Relaxed structures from a DFT study of an N dangling bond (backed by three Ga) near the interface of Si3N4 on the polar faces of GaN

They can include metastable forms and reference structures, such as a clean host or a free molecule. Learned potentials proposed many of the starting structures, and made any amorphous part.

A reaction's end (Ga75H22N146Si50, charge +1), relaxed in r2SCAN:
293
Lattice="11.4786 0 0 -0.4415 11.4701 0 -0.2932 -0.2245 23.9293" pbc="T T T"
N 10.159 1.231 0.427
N 0.029 6.619 0.534
N 9.176 4.4 0.685
N 1.678 0.416 0.828
N 6.992 1.949 0.776
N 3.832 2.704 0.834
N 0.758 3.56 0.832
N 6.129 4.968 0.763
N 3.052 5.766 0.848
N 2.156 8.849 0.834
N 10.54 9.627 0.768
N 4.295 11.081 0.774
N 8.303 7.331 0.924
N 5.254 8.066 0.881
N 7.418 10.383 0.973
Ga 8.729 2.492 1.257
Ga 9.23 10.983 1.31
Ga 0.406 1.673 1.357
Ga 5.687 3.155 1.404
Ga 10.947 4.86 1.423
Ga 4.743 6.247 1.417
Ga 1.786 7.018 1.367
Ga 10.149 7.816 1.353
Ga 0.853 10.18 1.427
Ga 6.523 0.264 1.451
Ga 3.363 0.895 1.455
Ga 2.581 4.079 1.467
Ga 7.835 5.532 1.488
Ga 6.984 8.597 1.547
Ga 3.909 9.328 1.491
N 0.351 1.733 3.329
N 8.79 2.495 3.262
N 10.961 4.825 3.337
N 1.687 7.081 3.346
N 10.1 7.841 3.298
N 9.214 10.928 3.276
N 6.529 0.186 3.392
N 3.467 0.939 3.399
N 5.65 3.247 3.36
N 2.565 3.994 3.403
N 7.869 5.536 3.393
N 4.809 6.306 3.379
N 6.999 8.602 3.444
N 3.905 9.354 3.406
N 0.812 10.117 3.376
Ga 1.678 0.448 4
Ga 10.087 1.229 3.989
Ga 7.006 1.986 3.964
Ga 3.896 2.725 4.028
Ga 0.799 3.501 4
Ga 9.208 4.255 3.991
Ga 6.091 5.016 4.026
Ga 3.018 5.797 3.988
Ga -0.056 6.593 4.018
Ga 8.345 7.326 4.018
Ga 2.121 8.85 4.028
Ga 10.524 9.64 3.978
Ga 7.45 10.416 4.002
Ga 5.224 8.073 4.055
Ga 4.337 11.148 4.055
N 10.087 1.215 5.947
N 7.001 1.979 5.926
N 0.803 3.503 5.95
N 9.21 4.265 5.933
N 3.015 5.798 5.945
N 10.521 9.64 5.93
N 7.449 10.406 5.948
N 1.681 0.452 5.962
N 3.896 2.735 5.973
N 6.107 5.024 5.96
N -0.073 6.576 5.958
N 8.337 7.337 5.951
N 5.222 8.088 5.984
N 2.124 8.867 5.969
N 4.337 11.152 5.993
Ga 6.554 0.2 6.597
Ga 3.441 0.959 6.623
Ga 0.372 1.725 6.626
Ga 8.757 2.483 6.587
Ga 5.666 3.235 6.594
Ga 2.571 4.015 6.601
Ga 10.974 4.781 6.592
Ga 7.877 5.545 6.563
Ga 4.777 6.293 6.6
Ga 1.705 7.078 6.596
Ga 10.096 7.871 6.602
Ga 6.998 8.617 6.576
Ga 3.89 9.363 6.612
Ga 0.802 10.144 6.622
Ga 9.209 10.904 6.609
N 8.752 2.49 8.535
N 5.66 3.23 8.541
N 10.986 4.785 8.54
N 7.873 5.56 8.496
N 4.781 6.283 8.543
N 1.71 7.083 8.533
N 10.102 7.899 8.547
N 6.99 8.621 8.515
N 3.885 9.351 8.547
N 6.541 0.188 8.555
N 3.439 0.961 8.574
N 0.382 1.722 8.595
N 2.57 4.013 8.555
N 0.81 10.144 8.589
N 9.207 10.904 8.565
Ga 9.198 4.295 9.126
Ga -0.061 6.596 9.138
Ga 8.327 7.349 9.119
Ga 5.227 8.077 9.138
Ga 10.079 1.222 9.195
Ga 6.986 1.972 9.187
Ga 3.89 2.745 9.215
Ga 0.826 3.509 9.241
Ga 6.122 5.012 9.154
Ga 3.006 5.794 9.197
Ga 2.127 8.853 9.22
Ga 7.437 10.391 9.185
Ga 4.311 11.135 9.173
Ga 1.7 0.438 9.284
Ga 10.539 9.675 9.281
N 9.19 4.335 11.049
N 8.337 7.373 11.033
N 10.056 1.239 11.133
N 6.134 4.981 11.103
N 2.997 5.797 11.141
N -0.068 6.631 11.056
N 5.238 8.042 11.073
N 4.269 11.089 11.108
N 6.986 1.955 11.153
N 3.889 2.753 11.169
N 0.819 3.523 11.237
N 2.138 8.828 11.176
N 7.423 10.389 11.151
N 1.713 0.426 11.269
N 10.547 9.739 11.312
Ga 10.952 4.863 11.649
Ga 6.469 0.148 11.708
Ga 8.766 2.56 11.694
Ga 7.862 5.618 11.71
Ga 4.789 6.246 11.698
Ga 10.084 7.894 11.726
Ga 6.99 8.583 11.698
Ga 3.924 9.278 11.745
Ga 5.662 3.214 11.77
Ga 1.668 7.045 11.811
Ga 3.487 0.961 11.858
Ga 0.343 1.709 11.852
Ga 2.595 4.048 11.918
Ga 9.119 10.996 11.862
Ga 0.921 10.1 12.003
H 3.794 1.126 13.446
H 0.195 1.52 13.39
N 6.09 -0.025 13.539
N 8.934 2.946 13.547
N 10.783 5.196 13.582
N 8.071 5.772 13.627
N 5.002 6.094 13.595
N 9.987 7.817 13.626
N 6.973 8.278 13.59
N 1.393 7.119 13.736
N 4.048 8.672 13.739
N 2.941 4.265 13.794
N 9.012 -0.012 13.928
N 5.569 3.128 13.857
H -0.024 4.532 13.998
N 1.559 9.809 13.954
H 6.541 3.373 14.084
Si 9.138 4.567 14.075
Si 8.391 7.414 14.139
H 4.255 9.612 14.116
Si 5.484 7.601 14.185
Si 4.549 4.639 14.346
Si -0.228 6.832 14.255
H 0.431 2.656 14.445
Si 2.374 8.329 14.473
H 9.31 10.959 14.474
Si 5.571 1.313 14.551
Si 6.946 11.165 14.609
Si 8.816 1.707 14.704
N 0.539 3.389 15.152
Si 0.884 10.591 15.242
N 7.234 1.362 15.268
Si 2.164 3.894 15.258
N 1.507 0.799 15.498
N 9.19 4.324 15.745
N 10.658 10.637 15.67
N 3.356 2.728 15.845
N 8.458 7.852 15.85
N 4.638 0.442 15.896
N 10.077 1.83 15.909
N 5.681 7.636 15.9
N 6.578 10.165 15.923
N -0.397 6.784 16.01
N 4.703 4.821 16.081
Si 10.598 3.454 16.167
N 2.791 8.035 16.167
Si -0.117 0.801 16.267
Si 3.007 1.165 16.272
H 9.036 5.121 16.348
N 1.946 5.245 16.391
Si 7.024 8.578 16.425
Si 9.795 7.58 16.885
Si 4.362 7.918 16.892
N 1.278 10.025 16.891
Si 5.254 10.853 16.904
H 6.405 2.039 17.047
Si 4.53 3.329 16.971
Si 0.495 5.746 17.139
Si 3.442 5.382 17.191
Si -0.374 10.194 17.287
N 4.24 9.565 17.532
N 11.06 4.206 17.609
Si 2.5 9.162 17.592
N 5.687 2.346 17.711
H 6.784 6.047 17.839
N 2.579 1.34 17.922
N 10.292 8.912 17.935
N -0.161 0.309 17.997
N 9.381 6.437 18.087
N 4.056 6.687 18.096
N 7.077 8.755 18.145
N 6.843 0.106 18.169
N 3.491 3.994 18.194
H 2.026 0.602 18.331
H 8.749 2.132 18.607
N 0.6 6.742 18.58
Si 7.912 5.979 18.779
Si 2.659 2.723 18.923
Si 7.37 10.351 18.86
Si 10.053 3.881 19.043
Si 5.904 1.264 19.138
N 9.626 2.202 19.12
N 8.343 4.425 19.336
N 2.096 8.846 19.335
Si 10.352 0.684 19.407
Si 10.565 6.503 19.354
N 8.968 10.667 19.513
Si 10.108 9.298 19.629
Si 6.476 8.123 19.692
Si 4.262 6.259 19.813
N 4.961 -0.083 19.946
Si 1.6 7.261 19.933
N 1.285 3.021 19.957
N 3.799 2.293 20.114
N 10.913 4.975 20.075
N 5.422 4.894 20.166
N 7.475 6.863 20.245
N 2.554 5.851 20.268
N 9.894 7.768 20.31
N 4.879 7.919 20.266
N 6.646 9.739 20.309
N 6.386 2.459 20.363
Si 7.105 4.018 20.43
N 2.128 0.31 20.506
Si 1.115 4.646 20.603
N -0.047 9.88 20.61
Si 1.701 10.056 20.581
Si 4.883 3.36 20.749
Si 3.762 0.736 20.784
Si 4.735 9.72 20.787
Si 1.121 1.595 21.047
N 10.975 0.934 21.131
H -0.4 10.712 21.103
Si 8.698 7.292 21.405
H 0.163 8.233 21.519
N 0.696 7.364 21.558
N 3.116 9.86 21.681
Si 7.177 10.198 21.875
N 8.338 0.313 22.16
N 7.358 4.292 22.169
N 0.765 4.826 22.314
N 8.168 8.765 22.272
N 4.509 3.629 22.41
N 9.528 6.036 22.365
N 5.503 10.157 22.387
N 4.061 0.932 22.463
Si 9.808 1.272 22.496
N 1.666 2.296 22.532
N 10.115 3.039 22.515
H 7.571 0.844 22.6
H 5.498 6.112 22.565
Si -0.154 6.236 22.648
Si 8.954 4.379 22.844
Si 5.778 4.71 22.944
Si 3.418 2.4 23.043
Si 0.38 3.351 23.043
Si 4.016 10.826 22.958
H 8.641 8.853 23.162
H 1.914 8.634 23.741
H 10.387 9.459 23.688
H 7.924 7.086 23.842
H 4.983 7.884 23.79
H 6.866 10.095 23.926

A reaction's end (Ga75H22N146Si50, charge +1), relaxed in r2SCAN:
293
Lattice="11.4786 0 0 -0.4415 11.4701 0 -0.2932 -0.2245 23.9293" pbc="T T T"
H 7.254 10.311 0.02
H 9.43 5.766 0.432
N 10.156 1.228 0.464
N 0.043 6.651 0.538
N 9.269 4.755 0.592
N 6.111 4.97 0.75
N 1.682 0.435 0.831
N 6.971 1.956 0.777
N 3.843 2.711 0.832
N 0.777 3.551 0.831
N 2.17 8.866 0.823
N 10.548 9.638 0.775
N 4.293 11.09 0.774
N 3.045 5.776 0.852
N 8.287 7.386 0.939
N 5.261 8.081 0.89
N 7.414 10.418 1.011
Ga 9.241 10.934 1.334
Ga 6.491 0.25 1.448
Ga 0.411 1.674 1.375
Ga 8.698 2.226 1.353
Ga 5.679 3.171 1.416
Ga 4.731 6.27 1.409
Ga 1.792 7.047 1.363
Ga 10.14 7.865 1.37
Ga 0.85 10.187 1.388
Ga 3.367 0.902 1.452
Ga 2.602 4.082 1.466
Ga 11.068 4.889 1.456
Ga 7.729 5.605 1.51
Ga 3.912 9.34 1.493
Ga 6.98 8.639 1.571
N 0.358 1.74 3.343
N 8.796 2.49 3.276
N 1.692 7.09 3.346
N 10.105 7.846 3.318
N 9.22 10.934 3.304
N 6.528 0.197 3.396
N 3.473 0.947 3.4
N 5.654 3.258 3.367
N 2.572 4.002 3.404
N 10.977 4.829 3.35
N 7.866 5.546 3.393
N 4.814 6.315 3.376
N 3.908 9.363 3.409
N 0.814 10.123 3.358
N 6.997 8.616 3.468
Ga 1.686 0.446 3.999
Ga 10.11 1.221 4.019
Ga 6.989 1.989 3.988
Ga 3.897 2.73 4.036
Ga 0.814 3.502 4.019
Ga 9.215 4.27 3.979
Ga 6.085 5.026 4.042
Ga 3.022 5.807 3.99
Ga -0.047 6.608 4.031
Ga 8.349 7.344 4.03
Ga 2.121 8.862 4.027
Ga 10.537 9.646 3.992
Ga 7.451 10.428 4.021
Ga 5.223 8.082 4.065
Ga 4.337 11.154 4.063
N 7.006 1.986 5.938
N 9.214 4.27 5.921
N 3.021 5.804 5.947
N 10.528 9.647 5.941
N 1.687 0.455 5.963
N 10.094 1.222 5.963
N 3.901 2.741 5.978
N 0.811 3.507 5.961
N 6.111 5.03 5.968
N -0.067 6.582 5.966
N 8.342 7.343 5.96
N 5.224 8.094 5.991
N 2.128 8.875 5.969
N 7.453 10.415 5.962
N 4.342 11.159 5.999
Ga 6.556 0.204 6.613
Ga 3.445 0.964 6.631
Ga 0.383 1.729 6.639
Ga 8.763 2.492 6.596
Ga 5.669 3.242 6.607
Ga 2.578 4.024 6.611
Ga 10.979 4.787 6.597
Ga 7.884 5.55 6.569
Ga 4.78 6.301 6.611
Ga 1.713 7.085 6.602
Ga 10.103 7.877 6.612
Ga 7 8.623 6.585
Ga 3.892 9.37 6.619
Ga 0.81 10.15 6.632
Ga 9.214 10.908 6.623
N 8.759 2.497 8.539
N 5.666 3.236 8.548
N 10.991 4.789 8.542
N 7.88 5.564 8.499
N 4.788 6.288 8.549
N 1.718 7.088 8.537
N 6.996 8.627 8.521
N 6.547 0.194 8.564
N 3.445 0.967 8.579
N 0.389 1.727 8.602
N 2.577 4.018 8.562
N 10.109 7.905 8.553
N 3.892 9.357 8.552
N 0.817 10.149 8.595
N 9.214 10.909 8.574
Ga 9.205 4.301 9.135
Ga -0.054 6.6 9.143
Ga 8.334 7.353 9.126
Ga 5.233 8.083 9.147
Ga 10.086 1.227 9.204
Ga 6.993 1.978 9.196
Ga 3.896 2.749 9.226
Ga 0.833 3.514 9.249
Ga 6.129 5.017 9.163
Ga 3.013 5.8 9.206
Ga 2.134 8.858 9.229
Ga 7.444 10.396 9.195
Ga 4.316 11.14 9.183
Ga 1.708 0.442 9.293
Ga 10.546 9.68 9.293
N 8.345 7.377 11.036
N 10.063 1.243 11.138
N 9.198 4.341 11.053
N 6.142 4.985 11.109
N 3.006 5.801 11.146
N -0.058 6.635 11.058
N 5.246 8.047 11.078
N 4.276 11.093 11.115
N 6.994 1.96 11.158
N 3.897 2.756 11.175
N 0.828 3.527 11.241
N 2.147 8.832 11.18
N 7.431 10.394 11.157
N 1.718 0.429 11.271
N 10.555 9.743 11.318
Ga 6.477 0.154 11.716
Ga 8.774 2.565 11.701
Ga 10.961 4.868 11.656
Ga 7.871 5.623 11.718
Ga 4.798 6.251 11.707
Ga 10.092 7.898 11.732
Ga 6.999 8.587 11.705
Ga 5.669 3.218 11.779
Ga 1.677 7.05 11.817
Ga 3.933 9.282 11.755
Ga 3.491 0.964 11.87
Ga 0.35 1.712 11.858
Ga 2.604 4.052 11.926
Ga 9.127 11 11.874
Ga 0.93 10.103 12.012
H 3.771 1.121 13.45
H 0.203 1.519 13.394
N 6.103 -0.013 13.544
N 8.945 2.951 13.55
N 10.794 5.2 13.585
N 8.082 5.776 13.631
N 5.015 6.099 13.6
N 9.999 7.821 13.627
N 6.985 8.282 13.592
N 1.405 7.123 13.738
N 4.061 8.678 13.743
N 2.955 4.271 13.797
N 9.027 -0.01 13.929
N 5.582 3.131 13.863
H -0.013 4.536 14.002
N 1.572 9.812 13.953
H 6.554 3.378 14.087
Si 9.149 4.572 14.08
Si 8.402 7.419 14.145
H 4.266 9.615 14.125
Si 5.498 7.606 14.192
Si -0.216 6.836 14.26
H 0.447 2.659 14.444
Si 4.561 4.645 14.353
Si 2.386 8.332 14.477
H 9.326 10.963 14.478
Si 5.596 1.321 14.568
Si 6.961 11.167 14.613
Si 8.833 1.711 14.708
N 0.553 3.395 15.147
Si 0.899 10.598 15.242
N 7.254 1.366 15.275
Si 2.177 3.899 15.262
N 1.524 0.805 15.496
N 9.204 4.327 15.748
N 10.674 10.644 15.666
N 3.37 2.732 15.846
N 4.655 0.448 15.899
N 10.095 1.833 15.906
N 5.695 7.64 15.904
N 8.471 7.856 15.852
N 6.59 10.165 15.922
N -0.382 6.787 16.01
N 4.715 4.826 16.085
Si 10.614 3.457 16.165
N 2.805 8.037 16.168
Si -0.099 0.805 16.267
Si 3.023 1.169 16.273
H 9.05 5.12 16.356
N 1.957 5.248 16.393
Si 7.04 8.581 16.435
Si 9.81 7.584 16.887
Si 4.377 7.921 16.896
N 1.294 10.031 16.887
Si 5.271 10.855 16.908
Si 4.541 3.333 16.976
H 6.421 2.049 17.052
Si 0.506 5.749 17.143
Si 3.452 5.385 17.196
Si -0.358 10.197 17.284
N 4.252 9.569 17.529
N 11.077 4.206 17.605
Si 2.514 9.166 17.592
N 5.699 2.351 17.713
H 6.808 6.046 17.831
N 2.597 1.342 17.924
N 10.309 8.916 17.928
N -0.141 0.315 17.994
N 9.401 6.434 18.08
N 4.065 6.69 18.098
N 7.09 8.759 18.149
N 6.859 0.11 18.165
N 3.5 3.995 18.197
H 2.046 0.602 18.332
H 8.754 2.132 18.62
N 0.61 6.74 18.584
Si 7.929 5.993 18.782
Si 2.667 2.724 18.926
Si 7.376 10.352 18.872
Si 10.063 3.883 19.034
Si 5.922 1.26 19.136
N 9.64 2.202 19.116
N 8.353 4.423 19.32
N 2.111 8.847 19.329
Si 10.362 0.681 19.4
Si 10.569 6.511 19.362
N 8.981 10.67 19.498
Si 10.118 9.3 19.626
Si 6.501 8.12 19.709
Si 4.275 6.272 19.816
N 4.978 -0.069 19.947
Si 1.612 7.265 19.929
N 1.287 3.021 19.955
N 3.79 2.302 20.133
N 10.923 4.972 20.07
N 5.428 4.895 20.165
N 7.502 6.859 20.241
N 2.565 5.853 20.27
N 9.906 7.779 20.301
N 4.896 7.917 20.27
N 6.641 9.749 20.312
N 6.392 2.463 20.357
Si 7.101 4.029 20.399
N 2.142 0.313 20.508
Si 1.123 4.649 20.597
N -0.026 9.888 20.592
Si 1.719 10.059 20.576
Si 4.89 3.359 20.745
Si 3.775 0.737 20.789
Si 4.78 9.729 20.795
Si 1.132 1.594 21.044
N 10.985 0.939 21.132
H -0.386 10.696 21.112
Si 8.7 7.388 21.445
H 0.171 8.237 21.509
N 0.716 7.374 21.554
N 3.138 9.869 21.673
Si 7.256 10.087 21.91
N 8.358 0.285 22.144
N 7.369 4.29 22.145
N 0.767 4.825 22.315
N 9.566 6.044 22.313
N 8.211 8.747 22.324
N 4.524 3.632 22.41
N 5.531 10.14 22.404
H 7.549 0.834 22.458
N 4.08 0.933 22.469
Si 9.793 1.257 22.466
N 1.676 2.297 22.532
N 10.104 3.025 22.536
H 5.517 6.124 22.56
Si -0.144 6.251 22.631
Si 8.99 4.406 22.71
Si 5.791 4.719 22.92
Si 4.048 10.819 22.947
Si 3.432 2.4 23.036
Si 0.391 3.349 23.037
H 1.935 8.641 23.73
H 10.174 9.391 23.683
H 5.01 7.919 23.8
H 7.924 7.335 23.857

A reaction's end (Ga75H22N146Si50, charge +1), relaxed in r2SCAN:
293
Lattice="11.4786 0 0 -0.4415 11.4701 0 -0.2932 -0.2245 23.9293" pbc="T T T"
H 7.259 10.296 0.024
N 10.167 1.226 0.445
N 0.039 6.642 0.542
N 9.187 4.405 0.679
N 1.695 0.438 0.832
N 6.999 1.964 0.785
N 3.844 2.716 0.836
N 0.766 3.566 0.835
N 6.135 4.981 0.756
N 2.175 8.861 0.837
N 10.552 9.65 0.79
N 4.307 11.091 0.779
N 3.056 5.781 0.85
N 8.324 7.375 0.905
N 5.276 8.079 0.895
N 7.426 10.401 1.013
Ga 8.738 2.478 1.276
Ga 9.238 10.977 1.333
Ga 6.532 0.273 1.449
Ga 0.412 1.675 1.368
Ga 5.697 3.168 1.41
Ga 10.962 4.867 1.429
Ga 4.751 6.264 1.414
Ga 1.802 7.04 1.39
Ga 10.152 7.882 1.402
Ga 0.858 10.194 1.398
Ga 3.379 0.905 1.46
Ga 2.595 4.09 1.469
Ga 7.837 5.571 1.453
Ga 3.926 9.342 1.499
Ga 6.995 8.624 1.587
N 0.361 1.744 3.337
N 8.801 2.507 3.272
N 10.971 4.837 3.338
N 10.112 7.854 3.33
N 9.225 10.942 3.303
N 6.538 0.199 3.398
N 3.479 0.952 3.405
N 5.661 3.263 3.364
N 2.575 4.007 3.405
N 7.882 5.558 3.366
N 4.818 6.319 3.379
N 1.697 7.093 3.358
N 3.915 9.367 3.414
N 0.821 10.129 3.365
N 7.007 8.616 3.477
Ga 1.689 0.456 3.999
Ga 10.099 1.241 4.003
Ga 7.013 1.997 3.969
Ga 3.906 2.738 4.032
Ga 0.81 3.511 4.005
Ga 9.213 4.273 3.986
Ga 6.106 5.033 4.02
Ga 3.031 5.808 3.995
Ga -0.044 6.602 4.031
Ga 8.353 7.337 4.032
Ga 2.128 8.869 4.032
Ga 10.54 9.66 3.996
Ga 7.46 10.435 4.02
Ga 5.229 8.084 4.067
Ga 4.349 11.161 4.062
N 7.011 1.99 5.932
N 9.218 4.279 5.93
N 10.533 9.652 5.945
N 1.691 0.461 5.964
N 10.097 1.228 5.959
N 3.906 2.747 5.977
N 0.812 3.514 5.954
N 6.12 5.036 5.957
N 3.026 5.808 5.95
N -0.062 6.585 5.967
N 8.348 7.346 5.962
N 5.23 8.097 5.994
N 2.133 8.879 5.974
N 7.458 10.418 5.964
N 4.347 11.163 6
Ga 6.562 0.212 6.607
Ga 3.45 0.97 6.628
Ga 0.384 1.735 6.632
Ga 8.766 2.496 6.592
Ga 5.677 3.248 6.596
Ga 2.58 4.026 6.606
Ga 10.983 4.79 6.598
Ga 7.887 5.555 6.571
Ga 4.789 6.301 6.606
Ga 1.717 7.089 6.602
Ga 10.107 7.881 6.611
Ga 7.007 8.628 6.584
Ga 3.898 9.375 6.619
Ga 0.814 10.156 6.632
Ga 9.219 10.916 6.62
N 8.762 2.5 8.54
N 5.67 3.24 8.544
N 10.995 4.793 8.545
N 7.883 5.568 8.503
N 4.791 6.29 8.548
N 1.72 7.091 8.539
N 7 8.63 8.523
N 6.55 0.198 8.563
N 3.448 0.971 8.579
N 0.392 1.731 8.601
N 2.579 4.021 8.56
N 10.113 7.908 8.555
N 3.895 9.359 8.554
N 0.821 10.153 8.598
N 9.218 10.913 8.575
Ga 9.208 4.303 9.134
Ga -0.051 6.603 9.143
Ga 8.337 7.357 9.126
Ga 5.237 8.085 9.144
Ga 10.089 1.231 9.201
Ga 6.996 1.982 9.192
Ga 3.9 2.754 9.22
Ga 0.836 3.517 9.247
Ga 6.132 5.02 9.161
Ga 3.016 5.802 9.202
Ga 2.137 8.862 9.228
Ga 7.447 10.4 9.192
Ga 4.32 11.144 9.179
Ga 1.711 0.447 9.291
Ga 10.549 9.683 9.29
N 8.347 7.379 11.039
N 10.066 1.246 11.14
N 9.2 4.341 11.056
N 6.144 4.987 11.109
N 3.007 5.803 11.146
N -0.057 6.636 11.061
N 5.247 8.049 11.079
N 4.278 11.096 11.113
N 6.995 1.962 11.158
N 3.898 2.76 11.174
N 0.829 3.529 11.242
N 2.148 8.834 11.182
N 7.432 10.395 11.157
N 1.722 0.433 11.275
N 10.557 9.745 11.32
Ga 6.479 0.156 11.712
Ga 8.775 2.566 11.701
Ga 10.962 4.869 11.656
Ga 7.873 5.624 11.717
Ga 4.798 6.252 11.704
Ga 10.095 7.9 11.733
Ga 7 8.589 11.704
Ga 5.671 3.221 11.776
Ga 1.678 7.051 11.817
Ga 3.934 9.284 11.751
Ga 3.497 0.968 11.864
Ga 0.352 1.715 11.859
Ga 2.604 4.054 11.924
Ga 9.129 11.002 11.868
Ga 0.931 10.106 12.009
H 0.207 1.526 13.397
N 6.098 -0.019 13.541
H 3.8 1.133 13.453
N 8.945 2.949 13.555
N 10.795 5.196 13.589
N 8.082 5.774 13.634
N 5.01 6.096 13.6
N 10 7.818 13.631
N 6.983 8.279 13.594
N 1.404 7.122 13.741
N 4.059 8.676 13.744
N 2.946 4.268 13.801
N 9.022 -0.008 13.933
N 5.576 3.132 13.862
H -0.014 4.532 14.006
N 1.569 9.812 13.959
H 6.547 3.377 14.091
Si 9.15 4.57 14.083
Si 8.402 7.416 14.143
H 4.266 9.614 14.123
Si 5.494 7.603 14.189
Si -0.216 6.832 14.261
Si 4.555 4.641 14.352
H 0.434 2.659 14.457
Si 2.385 8.332 14.477
H 9.318 10.961 14.48
Si 5.578 1.316 14.555
Si 6.954 11.169 14.61
Si 8.825 1.71 14.711
N 0.545 3.391 15.165
Si 0.892 10.594 15.247
N 7.242 1.366 15.271
Si 2.171 3.894 15.265
N 1.513 0.801 15.503
N 10.666 10.636 15.677
N 3.362 2.727 15.85
N 9.202 4.327 15.753
N 4.646 0.443 15.899
N 10.084 1.83 15.919
N 5.692 7.636 15.903
N 8.47 7.857 15.852
N 6.584 10.166 15.919
N -0.385 6.782 16.017
N 4.709 4.82 16.086
Si 10.605 3.453 16.181
N 2.801 8.034 16.171
Si -0.11 0.8 16.275
Si 3.014 1.165 16.276
H 9.045 5.123 16.355
N 1.951 5.243 16.401
Si 7.035 8.582 16.425
Si 9.806 7.582 16.887
Si 4.374 7.916 16.895
N 1.291 10.029 16.894
Si 5.266 10.853 16.906
H 6.412 2.04 17.049
Si 4.536 3.328 16.976
Si 0.499 5.741 17.148
Si 3.449 5.38 17.197
Si -0.361 10.192 17.293
N 4.251 9.565 17.532
N 11.064 4.203 17.628
Si 2.514 9.163 17.591
N 5.694 2.344 17.714
H 6.797 6.028 17.801
N 2.589 1.341 17.928
N 10.314 8.904 17.94
N -0.151 0.307 18.004
N 9.389 6.433 18.082
N 4.064 6.685 18.099
N 7.083 8.759 18.141
N 6.859 0.107 18.166
N 3.498 3.991 18.2
H 2.043 0.599 18.339
H 8.75 2.12 18.629
N 0.599 6.719 18.601
Si 7.912 5.974 18.756
Si 2.661 2.723 18.929
Si 7.374 10.349 18.872
Si 5.92 1.256 19.137
N 9.63 2.192 19.137
Si 10.048 3.873 19.055
N 8.339 4.417 19.32
N 2.105 8.839 19.33
Si 10.359 0.672 19.416
Si 10.555 6.495 19.36
N 8.979 10.654 19.51
Si 10.123 9.291 19.634
Si 6.472 8.126 19.686
Si 4.273 6.262 19.816
N 4.971 -0.071 19.946
Si 1.614 7.259 19.927
N 1.273 3.02 19.953
N 3.779 2.303 20.14
N 10.879 4.975 20.118
N 5.43 4.89 20.167
N 7.478 6.857 20.21
N 2.56 5.845 20.271
N 9.907 7.758 20.316
N 4.881 7.913 20.269
N 6.633 9.743 20.309
N 6.385 2.457 20.36
Si 7.1 4.016 20.411
N 2.139 0.307 20.504
Si 1.114 4.643 20.597
N -0.026 9.867 20.609
Si 1.719 10.054 20.579
Si 3.771 0.736 20.792
Si 4.884 3.356 20.751
Si 4.766 9.73 20.798
Si 1.128 1.585 21.047
N 10.989 0.912 21.136
H -0.385 10.685 21.118
Si 8.638 7.428 21.381
H 0.184 8.236 21.541
N 0.726 7.369 21.57
N 3.132 9.866 21.676
Si 7.234 10.09 21.911
N 8.363 0.261 22.158
N 7.372 4.268 22.16
N 0.782 4.811 22.317
N 8.175 8.726 22.323
N 4.518 3.631 22.412
N 9.534 6.049 22.44
N 5.521 10.136 22.4
H 7.577 0.799 22.547
N 4.079 0.93 22.469
Si 9.815 1.212 22.502
N 1.677 2.289 22.531
N 10.131 2.995 22.513
H 5.531 6.112 22.547
Si -0.048 6.249 22.679
Si 8.947 4.248 22.847
Si 5.786 4.711 22.939
Si 3.433 2.396 23.045
Si 0.397 3.333 23.049
Si 4.045 10.82 22.96
H 9.234 6.406 23.352
H 1.942 8.636 23.744
H 10.197 9.405 23.699
H 5.025 7.919 23.806
H 7.892 7.436 23.851
